Relaxed crystal structures

HgCdS2 (P-4m2), relaxed in r2SCAN:
{"group": "P-4m2", "cell": {"a": 4.184, "c": 5.891}, "sites": [["Cd", "1a", 0, 0, 0], ["Hg", "1c", 0.5, 0.5, 0.5], ["S", "2g", 0, 0.5, 0.2462]]}

PbCdS2 (Cm), relaxed in r2SCAN:
{"group": "Cm", "cell": {"a": 14.331, "b": 4.159, "c": 9.136, "beta": 131.04}, "sites": [["Cd", "2a", 0, 0, 0], ["Cd", "2a", 0.2451, 0, 0.924], ["Pb", "2a", 0.3603, 0, 0.4761], ["Pb", "2a", 0.5922, 0, 0.44], ["S", "2a", 0.0156, 0, 0.7371], ["S", "2a", 0.2628, 0, 0.6519], ["S", "2a", 0.6401, 0, 0.2057], ["S", "2a", 0.8726, 0, 0.108]]}

CdInAsS (P3m1), relaxed in r2SCAN:
{"group": "P3m1", "cell": {"a": 4.251, "c": 6.917}, "sites": [["Cd", "1b", "1/3", "2/3", 0], ["As", "1b", "1/3", "2/3", 0.3801], ["In", "1c", "2/3", "1/3", 0.5055], ["S", "1c", "2/3", "1/3", 0.8737]]}

CdInAsS (R3m), relaxed in r2SCAN:
{"group": "R3m", "cell": {"a": 4.251, "c": 41.506}, "sites": [["Cd", "3a", 0, 0, 0], ["As", "3a", 0, 0, 0.0633], ["In", "3a", 0, 0, 0.7513], ["As", "3a", 0, 0, 0.816], ["In", "3a", 0, 0, 0.5034], ["S", "3a", 0, 0, 0.5648], ["Cd", "3a", 0, 0, 0.2519], ["S", "3a", 0, 0, 0.3122]]}
